Relaxed point defects in La2Zr2O7 (Fd-3m)

Each is one defect in a periodic cell, named by the atoms that it adds and removes. Nearby atoms may have rearranged, and its site needn't be the most stable one. Unless it was free, the lattice is the bulk crystal's, which may come from another functional.

O in place of one La atom (La15O57Zr16, charge -1), loosely relaxed in r2SCAN:
88
Lattice="0 10.8138 0 -10.8138 0 0 0 0 10.8138" pbc="T T T"
La -5.48 5.334 0.038
Zr -0.022 5.429 -0.001
Zr -5.384 10.792 -0.001
O -0.602 10.212 0.391
O -1.379 4.092 0.867
O -6.722 9.435 0.867
O -4.123 3.671 1.348
O -7.143 6.692 1.348
O -4.057 6.754 1.333
O -0.945 6.787 1.342
O -4.027 9.868 1.343
O -6.205 1.3 1.355
O -9.513 4.606 1.354
O -9.39 1.423 1.465
O -2.117 1.551 1.513
O -9.262 8.696 1.515
O -1.252 9.561 1.541
O -6.809 4.005 1.825
La -0.096 2.612 2.611
La -8.201 10.718 2.611
Zr -2.803 0.084 2.715
Zr -5.462 2.696 2.691
Zr -8.119 5.352 2.691
La -2.713 5.409 2.712
Zr -10.731 8.011 2.716
La -5.403 8.098 2.711
O -4.105 1.33 3.659
O -9.485 6.709 3.659
O -1.358 0.793 4.035
O -6.794 1.863 4.039
O -8.952 4.02 4.039
O -1.351 4.047 4.047
O -1.37 7.271 4.034
O -3.545 9.445 4.035
O -10.022 9.457 4.035
O -6.767 9.462 4.045
O -4.534 4.043 4.058
O -6.771 6.28 4.058
O -4.058 6.755 4.54
O -9.491 1.323 4.665
Zr -8.123 2.693 5.401
La -2.719 2.724 5.422
Zr -5.418 5.397 5.395
La -0.02 5.409 5.436
La -8.091 8.095 5.422
Zr -2.693 8.122 5.448
La -5.407 10.796 5.435
Zr -0.028 10.786 5.437
O -6.76 4.054 6.319
O -1.357 9.457 6.463
O -7.118 1.339 6.732
O -9.477 3.698 6.732
O -4.062 4.496 6.746
O -1.86 6.72 6.717
O -6.318 6.753 6.746
O -4.095 8.955 6.716
O -3.997 1.317 6.826
O -0.928 1.355 6.753
O -9.497 6.818 6.828
O -9.459 9.888 6.754
O -1.362 4.078 7.136
O -6.736 9.454 7.136
La -5.424 2.709 8.108
Zr -0.005 2.734 8.076
La -8.105 5.388 8.108
Zr -2.703 5.399 8.082
Zr -5.415 8.113 8.082
Zr -8.079 10.81 8.077
La -2.58 0.168 8.241
La -10.646 8.236 8.241
O -9.362 1.452 8.717
O -4.016 6.798 8.914
O -1.48 2.057 9.343
O -8.753 9.333 9.343
O -1.367 6.329 9.441
O -4.48 9.446 9.443
O -6.762 0.837 9.473
O -6.818 3.995 9.472
O -9.978 4.051 9.472
O -3.675 4.107 9.458
O -6.706 7.14 9.458
O -4.05 1.346 9.922
O -9.468 6.764 9.921
O -1.157 9.656 9.944
La -8.256 2.558 10.692
La -2.801 8.012 10.717
Zr -2.748 2.764 10.809
Zr -8.05 8.065 10.809

O in place of one La atom (La15O57Zr16, charge -3), loosely relaxed in r2SCAN:
88
Lattice="0 10.8138 0 -10.8138 0 0 0 0 10.8138" pbc="T T T"
La -5.433 5.38 0
La -2.614 8.2 0.075
O -1.356 4.017 0.86
O -6.797 9.457 0.858
O -9.742 1.072 1.084
O -6.14 1.328 1.324
O -4.09 3.673 1.338
O -9.486 4.674 1.323
O -7.141 6.722 1.337
O -0.931 6.737 1.323
O -4.053 6.764 1.328
O -4.076 9.882 1.324
O -2.143 1.438 1.437
O -9.375 8.668 1.437
O -8.869 1.946 1.947
O -6.756 4.057 1.876
O -1.485 9.328 2.06
La -0.217 2.567 2.566
La -8.248 10.596 2.567
Zr -5.437 2.684 2.686
Zr -8.13 5.376 2.685
La -2.738 5.396 2.698
Zr -0.033 8.043 2.712
La -5.422 8.079 2.699
Zr -2.769 10.781 2.711
O -4.088 1.338 3.678
O -9.476 6.724 3.678
O -1.356 0.86 4.014
O -1.364 3.999 3.997
O -6.762 6.302 4.05
O -9.955 9.456 4.013
O -6.811 9.458 3.996
O -6.759 1.863 4.053
O -8.952 4.054 4.053
O -4.509 4.051 4.051
O -1.375 7.116 4.069
O -3.695 9.44 4.069
O -4.077 6.738 4.498
O -9.486 1.323 4.67
Zr -8.128 2.685 5.373
La -2.741 2.698 5.394
Zr -5.423 5.39 5.389
La -0.004 5.378 5.374
La -8.111 8.079 5.385
Zr -2.715 8.098 5.412
La -5.432 10.812 5.377
Zr -0.023 10.789 5.394
O -1.369 9.443 6.232
O -6.762 4.051 6.295
O -7.139 1.34 6.722
O -0.932 1.327 6.732
O -9.473 3.676 6.721
O -4.077 4.497 6.738
O -6.318 6.738 6.736
O -1.888 6.752 6.749
O -4.061 8.925 6.749
O -9.486 9.878 6.732
O -4.051 1.324 6.763
O -9.486 6.763 6.762
O -1.373 4.073 7.106
O -6.741 9.44 7.105
Zr -0.035 2.716 8.04
Zr -8.099 10.777 8.041
La -5.415 2.7 8.072
La -8.109 5.392 8.075
Zr -2.715 5.415 8.096
Zr -5.398 8.098 8.095
La -2.612 0.076 8.195
La -10.741 8.202 8.2
O -9.375 1.438 8.665
O -4.062 6.751 8.918
O -1.487 2.068 9.322
O -8.748 9.324 9.322
O -3.695 4.073 9.44
O -1.369 6.237 9.441
O -6.74 7.118 9.438
O -4.576 9.444 9.441
O -1.418 9.4 9.394
O -6.799 0.858 9.455
O -9.956 4.016 9.454
O -6.812 3.997 9.456
O -4.075 1.326 9.88
O -9.485 6.735 9.877
La -8.257 2.559 10.59
Zr -2.767 2.715 10.78
Zr -0.023 5.396 10.789
Zr -8.099 8.044 10.778
Zr -5.418 10.791 10.789

O in place of one La atom (La15O57Zr16, charge -5), loosely relaxed in r2SCAN:
88
Lattice="0 10.8138 0 -10.8138 0 0 0 0 10.8138" pbc="T T T"
La -2.606 8.208 0.003
O -1.341 4.052 0.849
O -6.762 9.473 0.849
O -6.237 1.363 1.291
O -4.092 3.649 1.299
O -9.451 4.576 1.291
O -7.166 6.722 1.298
O -4.047 6.767 1.304
O -0.872 6.759 1.343
O -4.056 9.941 1.343
O -9.396 1.417 1.366
O -2.084 1.437 1.447
O -9.377 8.729 1.448
O -1.428 9.386 1.653
O -6.749 4.065 1.871
La -0.076 2.618 2.564
La -8.196 10.739 2.567
Zr -5.395 2.68 2.663
Zr -8.135 5.419 2.662
La -2.692 5.422 2.676
La -5.394 8.119 2.677
Zr -0.116 8.214 2.773
Zr -2.599 10.698 2.772
O -4.063 1.333 3.62
O -9.48 6.751 3.619
O -1.343 1.142 4.016
O -6.773 1.853 3.995
O -8.961 4.041 3.994
O -1.33 4.049 3.982
O -4.506 4.065 4.017
O -6.748 6.307 4.016
O -1.358 6.957 4.014
O -9.672 9.471 4.017
O -6.766 9.482 3.982
O -3.857 9.456 4.013
O -1.345 9.469 4.103
O -4.027 6.786 4.503
O -9.491 1.323 4.561
Zr -8.137 2.677 5.342
La -2.69 2.708 5.335
La -8.107 8.121 5.336
Zr -2.587 8.227 5.316
Zr -0.1 10.714 5.294
La -5.398 0.004 5.352
La -10.807 5.418 5.351
Zr -5.382 5.432 5.359
O -6.747 4.065 6.238
O -1.327 9.489 6.576
O -0.876 1.344 6.694
O -7.146 1.367 6.688
O -4.02 1.352 6.742
O -9.446 3.669 6.689
O -4.061 4.53 6.721
O -9.462 6.794 6.749
O -6.283 6.752 6.721
O -1.852 6.791 6.689
O -4.023 8.962 6.688
O -9.471 9.937 6.694
O -1.341 4.098 7.094
O -6.717 9.471 7.094
Zr -0.004 2.726 8.02
Zr -2.684 5.444 8.049
Zr -5.37 8.13 8.048
Zr -8.089 10.809 8.02
La -5.379 2.716 8.057
La -8.092 5.431 8.059
La -2.558 0.081 8.183
La -10.739 8.261 8.184
O -9.34 1.473 8.698
O -4.038 6.776 8.879
O -1.458 2.08 9.302
O -8.737 9.356 9.303
O -6.757 0.869 9.422
O -6.782 4.027 9.426
O -9.945 4.057 9.421
O -3.646 4.098 9.42
O -1.344 6.252 9.427
O -6.717 7.169 9.419
O -1.384 9.434 9.411
O -4.563 9.469 9.426
O -4.066 1.366 9.899
O -9.448 6.748 9.897
La -8.234 2.582 10.663
Zr -2.715 2.7 10.802
La -5.416 5.4 10.79
Zr -0.001 5.437 10.796
Zr -8.115 8.099 10.802
Zr -5.377 10.813 10.796

O in place of one La atom (La15O57Zr16, charge -2, atomic moments summing to 0.9 μB), loosely relaxed in r2SCAN:
88
Lattice="0 10.8138 0 -10.8138 0 0 0 0 10.8138" pbc="T T T"
O -1.377 4.123 0.86
O -6.695 9.438 0.86
O -4.127 3.678 1.323
O -7.137 6.687 1.323
O -4.042 6.772 1.31
O -0.889 6.837 1.326
O -3.976 9.923 1.324
O -6.205 1.316 1.352
O -9.394 1.418 1.418
O -9.498 4.605 1.351
O -1.127 9.694 1.416
O -2.111 1.578 1.505
O -9.237 8.699 1.506
O -6.81 4.004 1.785
La -0.071 2.634 2.604
La -8.18 10.741 2.604
Zr -2.879 0.175 2.744
Zr -5.462 2.736 2.674
Zr -8.078 5.35 2.673
La -2.699 5.435 2.688
Zr -10.637 7.934 2.746
La -5.378 8.117 2.687
O -1.413 9.4 2.706
O -4.131 1.393 3.696
O -9.419 6.681 3.699
O -6.787 1.873 4.014
O -8.941 4.025 4.012
O -1.35 4.046 4.025
O -4.526 4.071 4.026
O -6.743 6.287 4.026
O -6.766 9.464 4.027
O -1.388 0.928 4.054
O -1.316 7.111 4.077
O -9.886 9.425 4.054
O -3.701 9.496 4.075
O -9.471 1.341 4.533
O -4.051 6.763 4.486
Zr -8.116 2.697 5.375
La -2.702 2.733 5.411
Zr -5.404 5.408 5.373
La -0.025 5.401 5.436
La -8.082 8.115 5.413
Zr -2.689 8.126 5.388
La -5.406 10.791 5.432
Zr -0.005 10.809 5.368
O -1.342 9.471 6.202
O -6.752 4.063 6.272
O -7.148 1.354 6.714
O -0.858 1.353 6.744
O -9.458 3.664 6.716
O -4.055 4.519 6.723
O -6.295 6.759 6.722
O -1.885 6.767 6.739
O -4.047 8.927 6.739
O -9.461 9.956 6.744
O -4.021 1.347 6.772
O -9.471 6.794 6.766
O -1.354 4.085 7.125
O -6.725 9.462 7.125
Zr -8.082 0.014 8.075
Zr -10.799 2.732 8.076
La -5.413 2.711 8.077
La -8.11 5.407 8.073
Zr -2.701 5.407 8.067
Zr -5.406 8.114 8.067
La -2.561 0.138 8.212
La -10.674 8.251 8.211
O -9.343 1.47 8.756
O -4.031 6.782 8.936
O -1.46 2.096 9.34
O -8.723 9.357 9.341
O -6.802 4.019 9.442
O -3.684 4.103 9.429
O -1.366 6.256 9.439
O -6.712 7.131 9.427
O -4.558 9.448 9.438
O -1.429 9.384 9.355
O -6.736 0.881 9.452
O -9.933 4.076 9.454
O -4.043 1.36 9.914
O -9.454 6.772 9.914
La -2.739 8.074 10.628
La -8.233 2.578 10.69
Zr -2.738 2.78 10.786
La -5.437 5.377 10.806
Zr -0.005 5.438 10.791
Zr -8.035 8.077 10.785
Zr -5.376 10.809 10.791

O in place of one La atom (La15O57Zr16, charge -4, atomic moments summing to 0.9 μB), loosely relaxed in r2SCAN:
88
Lattice="0 10.8138 0 -10.8138 0 0 0 0 10.8138" pbc="T T T"
O -1.35 4.07 0.838
O -6.746 9.465 0.837
O -6.224 1.353 1.3
O -4.102 3.652 1.3
O -9.461 4.587 1.3
O -7.162 6.712 1.298
O -4.041 6.773 1.305
O -0.863 6.799 1.324
O -4.014 9.951 1.323
O -9.398 1.413 1.369
O -2.115 1.453 1.447
O -9.36 8.697 1.447
O -1.35 9.465 1.795
O -6.763 4.051 1.865
La -0.08 2.628 2.572
La -8.185 10.733 2.574
Zr -5.414 2.697 2.662
Zr -8.118 5.399 2.66
La -2.693 5.414 2.673
La -5.401 8.121 2.671
Zr -2.703 -0.001 2.799
Zr -0.002 8.111 2.8
O -4.08 1.353 3.645
O -9.46 6.734 3.647
O -1.362 1.15 4.032
O -6.778 1.849 3.994
O -8.966 4.037 3.994
O -1.339 4.046 3.991
O -4.503 4.064 4.019
O -6.75 6.31 4.018
O -1.339 6.932 4.02
O -1.367 9.448 3.969
O -9.664 9.451 4.033
O -6.766 9.475 3.991
O -3.882 9.474 4.019
O -9.491 1.322 4.527
O -4.032 6.781 4.477
Zr -8.135 2.679 5.341
Zr -2.619 8.195 5.278
Zr -0.084 10.73 5.258
La -5.416 0.002 5.375
La -2.688 2.725 5.371
La -10.813 5.397 5.374
Zr -5.389 5.425 5.357
La -8.087 8.127 5.369
O -6.75 4.064 6.221
O -1.335 9.481 6.447
O -0.849 1.335 6.697
O -7.161 1.366 6.692
O -9.447 3.654 6.693
O -4.064 4.542 6.725
O -6.273 6.749 6.725
O -1.884 6.793 6.687
O -4.022 8.929 6.686
O -9.48 9.964 6.696
O -4.022 1.35 6.752
O -9.464 6.792 6.751
O -1.345 4.097 7.11
O -6.717 9.469 7.111
Zr -8.1 0 8.03
Zr 0.001 2.714 8.03
Zr -2.685 5.452 8.049
Zr -5.363 8.128 8.049
La -5.39 2.712 8.065
La -8.101 5.422 8.066
La -2.553 0.096 8.169
La -10.721 8.261 8.17
O -9.345 1.469 8.728
O -4.021 6.793 8.932
O -1.46 2.068 9.306
O -8.752 9.355 9.307
O -6.752 0.866 9.424
O -6.78 4.032 9.427
O -9.947 4.061 9.424
O -3.651 4.103 9.418
O -1.343 6.274 9.422
O -6.711 7.164 9.416
O -1.388 9.429 9.438
O -4.54 9.471 9.421
O -4.061 1.368 9.881
O -9.446 6.751 9.88
La -8.234 2.58 10.652
Zr -5.374 0.003 10.784
Zr -2.723 2.719 10.785
Zr -10.811 5.44 10.784
La -5.412 5.402 10.785
Zr -8.096 8.091 10.783
La -2.654 8.16 10.784

O in place of one Zr atom (La16O57Zr15, charge +2, atomic moments summing to 1.7 μB), loosely relaxed in r2SCAN:
88
Lattice="0 10.8138 0 -10.8138 0 0 0 0 10.8138" pbc="T T T"
Zr -2.682 2.684 0.016
La -5.386 5.388 0.019
La -10.812 10.788 0.008
O -6.755 9.463 0.844
O -1.343 4.044 0.916
O -9.465 1.342 1.347
O -0.861 6.752 1.332
O -4.055 9.938 1.336
O -6.293 1.347 1.354
O -1.803 1.334 1.366
O -4.027 3.557 1.416
O -9.462 4.523 1.35
O -7.216 6.768 1.393
O -4.037 6.767 1.363
O -9.452 8.962 1.362
O -1.348 9.433 1.802
O -6.742 4.058 1.861
Zr -8.181 5.337 2.63
La -2.602 5.398 2.637
La -5.416 8.245 2.568
Zr -5.434 2.646 2.69
La -0.042 2.655 2.706
Zr -0.012 8.097 2.699
La -8.134 10.796 2.681
Zr -2.696 10.791 2.707
O -4.082 1.293 3.575
O -9.415 6.772 3.595
O -4.244 4.023 3.923
O -1.457 7.206 4.027
O -3.567 9.379 4.027
O -6.782 9.489 4.032
O -1.348 0.856 4.052
O -6.74 1.837 4.074
O -8.949 4.057 4.069
O -1.295 4.053 4.06
O -6.66 6.463 4.148
O -9.969 9.47 4.052
O -9.461 1.345 4.515
O -4.448 6.852 4.678
O -5.634 6.19 5.181
Zr -0.011 0.033 5.412
Zr -8.119 2.648 5.38
La -2.71 2.729 5.45
La -10.797 5.387 5.426
La -8.25 8.245 5.395
La -5.397 10.784 5.417
Zr -2.654 8.172 5.489
O -1.344 9.446 6.297
O -6.135 6.861 6.354
O -6.87 4.008 6.568
O -7.241 1.294 6.73
O -1.864 6.732 6.74
O -4.051 1.292 6.76
O -0.867 1.334 6.792
O -9.401 3.566 6.779
O -4.006 4.237 6.829
O -9.443 6.762 6.776
O -4.029 9.046 6.785
O -9.479 9.936 6.757
O -1.285 4.069 7.229
O -6.792 9.374 7.248
La -2.672 0.043 8.137
Zr -10.8 2.686 8.127
La -5.359 2.724 8.111
Zr -2.767 5.339 8.05
La -0.003 8.081 8.143
Zr -8.108 10.79 8.117
La -8.176 5.394 8.212
Zr -5.327 8.171 8.157
O -4.078 6.73 8.938
O -9.449 1.336 9.004
O -1.369 6.245 9.447
O -6.791 7.205 9.353
O -6.765 0.851 9.469
O -1.33 1.835 9.481
O -9.901 4.044 9.471
O -6.756 4.055 9.52
O -3.58 4.074 9.539
O -9.012 9.435 9.466
O -4.522 9.445 9.469
O -1.347 9.448 9.466
O -4.022 1.334 9.945
O -9.485 6.754 9.948
Zr -5.399 0.028 10.8
La -8.114 2.656 10.771
Zr -0.045 5.397 10.77
Zr -8.113 8.097 10.802
La -2.667 8.081 10.809

O in place of one Zr atom (La16O57Zr15, charge +4), loosely relaxed in r2SCAN:
88
Lattice="0 10.8138 0 -10.8138 0 0 0 0 10.8138" pbc="T T T"
La -10.807 0.001 0.012
Zr -5.398 0.001 0.028
Zr -2.693 2.693 0.013
Zr -8.106 8.102 0.007
Zr -10.774 5.397 0.058
La -2.66 8.156 0.073
O -1.339 4.061 0.891
O -6.758 9.468 0.873
O -9.453 1.355 1.352
O -6.273 1.355 1.365
O -1.81 1.355 1.36
O -9.434 4.514 1.383
O -0.879 6.736 1.378
O -7.208 6.758 1.385
O -4.035 6.756 1.352
O -9.455 8.941 1.367
O -4.043 9.931 1.353
O -4.01 3.599 1.464
O -1.341 9.444 1.811
O -6.726 4.06 1.879
La -2.607 5.396 2.622
La -5.42 8.231 2.587
Zr -5.434 2.637 2.708
La -0.006 2.675 2.7
Zr -8.13 5.346 2.684
Zr -0.002 8.096 2.719
La -8.117 10.805 2.7
Zr -2.684 10.794 2.703
O -4.033 1.325 3.586
O -9.427 6.76 3.6
O -6.753 1.762 4.049
O -3.544 9.409 4.047
O -6.773 9.492 4.05
O -1.328 0.878 4.065
O -1.339 4.035 4.05
O -8.919 4.065 4.097
O -6.705 6.551 4.129
O -1.456 7.195 4.054
O -9.952 9.469 4.064
O -4.583 3.96 4.374
O -9.434 1.364 4.546
O -4.477 6.904 4.684
O -5.668 6.252 5.163
Zr -10.787 0.012 5.418
La -2.6 2.536 5.373
Zr -8.08 2.64 5.375
La -10.807 5.405 5.41
La -8.236 8.238 5.406
La -5.395 10.782 5.414
Zr -2.654 8.187 5.497
O -4.881 4.077 5.806
O -6.275 3.853 6.149
O -1.329 9.453 6.308
O -6.162 6.848 6.37
O -7.243 1.328 6.787
O -4.029 1.317 6.78
O -0.853 1.342 6.767
O -9.334 3.605 6.809
O -1.874 6.729 6.77
O -9.464 6.762 6.785
O -4.022 9.062 6.799
O -9.47 9.934 6.775
O -1.432 4.031 7.202
O -6.777 9.405 7.263
Zr -10.795 2.698 8.118
La -10.76 8.157 8.145
Zr -8.116 10.794 8.131
La -2.661 0.037 8.151
La -5.437 2.52 8.219
La -8.217 5.408 8.231
Zr -5.328 8.185 8.16
Zr -2.56 5.475 8.255
O -4.066 6.711 8.916
O -9.455 1.358 9.005
O -3.603 4.02 9.376
O -6.772 7.198 9.362
O -6.749 0.87 9.485
O -1.338 1.86 9.473
O -6.768 4.034 9.461
O -9.946 4.069 9.479
O -1.317 6.312 9.512
O -9.009 9.447 9.48
O -4.514 9.436 9.497
O -1.34 9.459 9.483
O -9.449 6.737 9.943
O -4.041 1.329 9.963
La -8.108 2.678 10.807
La -5.4 5.398 10.809

O in place of one Zr atom (La16O57Zr15, charge -2), loosely relaxed in r2SCAN:
88
Lattice="0 10.8138 0 -10.8138 0 0 0 0 10.8138" pbc="T T T"
La -0.047 0.013 0.013
Zr -10.783 5.39 0.033
La -5.446 5.431 0.001
La -2.729 8.103 0.01
O -1.361 4.024 0.861
O -6.776 9.457 0.906
O -4.131 3.585 1.181
O -6.296 1.348 1.327
O -1.909 1.32 1.326
O -9.487 1.352 1.338
O -7.271 6.716 1.278
O -4.065 9.913 1.3
O -9.453 4.524 1.378
O -0.874 6.744 1.35
O -4.069 6.754 1.388
O -9.473 9.004 1.359
O -1.373 9.436 1.762
O -6.731 4.083 1.903
La -8.14 0.016 2.713
Zr -5.384 2.709 2.711
La -10.714 2.766 2.73
La -2.749 5.271 2.671
La -5.52 8.116 2.658
Zr -0.017 8.092 2.702
Zr -2.737 10.754 2.684
Zr -8.027 5.471 2.792
O -4.147 1.165 3.576
O -9.54 6.727 3.591
O -4.155 3.826 3.845
O -6.817 6.619 3.919
O -1.387 0.838 4.037
O -1.278 4.035 4.039
O -3.601 9.281 3.99
O -9.973 9.493 4.023
O -6.75 1.906 4.064
O -8.934 4.09 4.081
O -1.392 7.281 4.052
O -6.783 9.54 4.053
O -9.465 1.384 4.512
O -3.76 6.373 4.794
La -2.732 2.651 5.278
Zr -10.79 0.037 5.387
La -0.06 5.428 5.43
La -8.066 8.036 5.395
La -5.445 10.809 5.432
Zr -8.04 2.795 5.462
Zr -2.653 8.147 5.462
O -4.593 5.786 5.847
O -1.366 9.492 6.31
O -3.872 4.676 6.487
O -6.837 3.932 6.606
O -7.267 1.282 6.699
O -4.067 1.378 6.749
O -0.876 1.352 6.743
O -9.547 3.595 6.72
O -4.093 8.968 6.717
O -9.547 6.765 6.751
O -1.74 6.811 6.819
O -9.485 9.943 6.765
O -6.698 6.901 6.903
O -1.388 4.058 7.276
O -6.717 9.543 7.27
La -8.08 5.403 8.037
Zr -5.484 8.033 8.036
Zr -8.128 0.004 8.094
La -2.753 0.006 8.118
La -5.487 2.711 8.068
Zr -0.02 2.706 8.09
Zr -2.656 5.466 8.145
La -10.791 8.141 8.126
O -9.463 1.369 8.994
O -4.089 6.724 8.974
O -3.582 3.998 9.305
O -6.767 0.924 9.438
O -1.366 1.771 9.443
O -4.559 9.448 9.431
O -9.971 4.033 9.482
O -6.771 4.06 9.522
O -1.372 6.295 9.504
O -6.717 7.275 9.544
O -9.01 9.469 9.459
O -1.387 9.467 9.465
O -4.055 1.31 9.915
O -9.488 6.773 9.933
La -8.116 2.696 10.808
Zr -2.73 2.688 10.763
Zr -8.137 8.108 10.804
Zr -5.423 10.795 10.779

O in place of one Zr atom (La16O57Zr15, charge -4), loosely relaxed in r2SCAN:
88
Lattice="0 10.8138 0 -10.8138 0 0 0 0 10.8138" pbc="T T T"
Zr -5.4 0.005 0
Zr -2.658 2.715 0.033
La -5.468 5.468 0.037
O -1.296 4.043 0.869
O -6.773 9.484 0.856
O -7.339 6.679 1.235
O -9.457 1.365 1.332
O -6.261 1.372 1.347
O -4.068 3.572 1.298
O -9.405 4.563 1.293
O -4.055 6.777 1.3
O -0.831 6.789 1.308
O -4.038 9.958 1.342
O -1.808 1.35 1.368
O -9.452 9.019 1.352
O -1.362 9.451 1.819
O -6.714 4.103 1.912
La -8.087 0.027 2.687
La -0.01 2.718 2.708
Zr -10.81 8.104 2.704
Zr -2.712 10.812 2.731
Zr -5.338 2.774 2.763
Zr -8.061 5.447 2.767
La -2.795 5.405 2.789
La -5.348 8.101 2.799
O -4.092 1.294 3.588
O -9.531 6.716 3.596
O -6.882 6.685 3.847
O -9.154 4.022 3.942
O -4.222 3.949 3.952
O -9.915 9.473 4.028
O -1.341 0.856 4.054
O -6.741 1.872 4.056
O -1.337 4.052 4.065
O -1.294 7.253 4.072
O -3.586 9.516 4.085
O -6.754 9.555 4.065
O -3.948 6.865 4.231
O -9.469 1.357 4.453
Zr -2.765 8.041 5.341
Zr -8.128 2.756 5.351
La -2.807 2.784 5.407
La -10.804 5.392 5.381
La -8.039 8.022 5.365
Zr -10.796 10.795 5.399
La -5.489 0.072 5.451
O -7.171 4.633 5.587
O -1.36 9.456 6.254
O -7.431 1.215 6.61
O -9.494 3.556 6.714
O -6.731 3.73 6.677
O -9.51 6.747 6.743
O -1.883 6.729 6.72
O -4.045 8.942 6.747
O -4.049 1.292 6.798
O -0.831 1.315 6.781
O -9.482 9.896 6.779
O -3.928 4.217 6.914
O -6.581 6.935 6.899
O -1.264 4.092 7.264
O -6.665 9.588 7.314
La -7.995 5.415 7.969
La -2.683 10.726 8.033
Zr -8.108 0.017 8.092
Zr -10.801 2.707 8.101
Zr -2.738 5.372 8.052
La -10.794 8.086 8.088
Zr -5.426 8.08 8.067
La -5.183 2.754 8.264
O -4.062 6.738 8.95
O -9.44 1.369 9.047
O -6.737 0.9 9.446
O -1.346 6.29 9.446
O -1.335 1.808 9.464
O -9.918 4.041 9.455
O -6.729 4.079 9.511
O -3.528 4.086 9.541
O -9.044 9.465 9.455
O -4.482 9.469 9.461
O -1.334 9.453 9.46
O -6.685 7.286 9.55
O -9.459 6.781 9.861
O -4.015 1.357 9.958
La -10.805 0.009 10.804
La -8.118 2.747 10.798
Zr -10.779 5.419 10.789
Zr -8.115 8.114 10.797
La -2.704 8.087 10.791

O in place of one Zr atom (La16O57Zr15, charge -6), loosely relaxed in r2SCAN:
88
Lattice="0 10.8138 0 -10.8138 0 0 0 0 10.8138" pbc="T T T"
O -1.355 4.023 0.845
O -6.792 9.461 0.845
O -4.129 3.538 1.24
O -7.276 6.686 1.244
O -9.479 1.337 1.327
O -6.295 1.331 1.332
O -1.84 1.349 1.347
O -9.484 4.519 1.332
O -4.074 6.737 1.324
O -0.892 6.756 1.317
O -9.465 8.974 1.348
O -4.058 9.922 1.318
O -1.359 9.454 1.788
O -6.768 4.046 1.887
Zr -5.369 2.739 2.737
La -0.015 2.696 2.694
Zr -8.075 5.446 2.738
Zr -0.048 8.079 2.717
La -8.125 10.793 2.689
Zr -2.734 10.765 2.717
La -2.772 5.406 2.777
La -5.407 8.037 2.775
O -4.132 1.24 3.536
O -9.571 6.685 3.535
O -4.223 3.906 3.904
O -6.907 6.589 3.907
O -1.355 0.846 4.023
O -6.768 1.885 4.046
O -8.931 4.046 4.045
O -1.288 4.031 4.036
O -9.967 9.46 4.022
O -6.788 9.522 4.033
O -3.947 6.866 4.104
O -1.345 7.247 4.086
O -3.57 9.469 4.085
O -9.482 1.332 4.51
Zr -8.076 2.738 5.444
La -2.779 2.772 5.406
La 0.001 5.404 5.399
La -8.043 8.031 5.411
La -5.419 10.806 5.399
Zr -0.043 10.772 5.401
Zr -2.877 7.937 5.484
O -1.391 9.425 6.294
O -6.909 3.904 6.593
O -7.281 1.241 6.682
O -4.074 1.317 6.73
O -9.572 3.537 6.683
O -9.494 6.741 6.738
O -1.531 6.716 6.715
O -4.099 9.282 6.714
O -0.89 1.32 6.756
O -4.006 6.805 6.806
O -9.495 9.924 6.756
O -3.944 4.106 6.864
O -6.709 6.867 6.866
O -1.34 4.09 7.252
O -6.728 9.472 7.256
Zr -2.875 5.484 7.936
Zr -5.331 7.937 7.934
La -5.392 2.767 8.033
La -8.044 5.418 8.033
Zr -0.049 2.719 8.081
La -0.038 8.062 8.061
Zr -8.096 10.766 8.082
La -2.756 10.775 8.062
O -9.464 1.351 8.977
O -4.098 6.715 9.281
O -1.391 6.291 9.422
O -4.527 9.422 9.422
O -6.794 0.85 9.463
O -1.359 1.788 9.454
O -9.962 4.023 9.459
O -6.78 4.033 9.511
O -3.573 4.088 9.468
O -6.726 7.244 9.47
O -9.025 9.455 9.456
O -1.361 9.453 9.45
O -4.057 1.318 9.92
O -9.495 6.757 9.919
La -8.115 2.699 10.792
Zr -2.734 2.719 10.763
La -5.421 5.398 10.811
Zr -0.041 5.401 10.771
Zr -8.095 8.079 10.765
La -2.752 8.063 10.772
Zr -5.412 10.773 10.771
La -0.025 10.793 10.794
